Relaxed point defects in Zr3Ti2Si3 (P63/mcm)

Each is one defect in a periodic cell, named by the atoms that it adds and removes. Nearby atoms may have rearranged, and its site needn't be the most stable one. Unless it was free, the lattice is the bulk crystal's, which may come from another functional.

One interstitial O atom (OSi24Ti16Zr24), relaxed in r2SCAN with the lattice free:
65
Lattice="-3.893 -6.7429 0 -3.893 6.7429 0 0 0 -21.2978" pbc="T T T"
Ti -3.891 -2.25 -21.276
Ti -3.891 2.245 -21.276
O -3.891 6.741 -21.284
Zr -5.866 -0.002 -19.966
Zr -0.957 1.659 -19.966
Zr -4.85 5.079 -19.966
Si -3.136 -0.002 -19.943
Si -6.215 2.715 -19.943
Si -2.322 4.023 -19.943
Ti -3.891 -2.25 -18.629
Ti -3.891 2.245 -18.629
Si -4.688 -0.002 -17.311
Zr -1.962 -0.002 -17.298
Zr -6.802 1.698 -17.298
Si -1.546 2.679 -17.311
Si -5.439 4.059 -17.311
Zr -2.909 5.04 -17.298
Ti -3.891 -2.25 -15.96
Ti -3.891 2.245 -15.96
Zr -5.818 -0.002 -14.635
Si -3.092 -0.002 -14.632
Zr -0.981 1.701 -14.635
Si -6.237 2.677 -14.632
Si -2.344 4.061 -14.632
Zr -4.874 5.037 -14.635
Ti -3.891 -2.25 -13.306
Ti -3.891 2.245 -13.306
Si -4.688 -0.002 -11.967
Zr -1.964 -0.002 -11.968
Zr -6.801 1.7 -11.968
Si -1.546 2.679 -11.967
Si -5.439 4.059 -11.967
Zr -2.908 5.038 -11.968
Ti -3.891 -2.25 -10.626
Ti -3.891 2.245 -10.626
Zr -5.819 -0.002 -9.299
Si -3.094 -0.002 -9.3
Zr -0.981 1.699 -9.299
Si -6.236 2.678 -9.3
Si -2.343 4.06 -9.3
Zr -4.874 5.039 -9.299
Ti -3.891 -2.25 -7.974
Ti -3.891 2.245 -7.974
Si -4.689 -0.002 -6.635
Zr -1.965 -0.002 -6.632
Zr -6.801 1.701 -6.632
Si -1.546 2.678 -6.635
Si -5.439 4.06 -6.635
Zr -2.908 5.037 -6.632
Ti -3.891 -2.25 -5.294
Ti -3.891 2.245 -5.294
Zr -5.821 -0.002 -3.97
Si -3.093 -0.002 -3.956
Zr -0.98 1.698 -3.97
Si -6.237 2.678 -3.956
Si -2.344 4.06 -3.956
Zr -4.873 5.04 -3.97
Ti -3.891 -2.25 -2.651
Ti -3.891 2.245 -2.651
Si -4.645 -0.002 -1.324
Zr -1.917 -0.002 -1.301
Zr -6.825 1.659 -1.301
Si -1.567 2.716 -1.324
Si -5.46 4.022 -1.324
Zr -2.932 5.079 -1.301
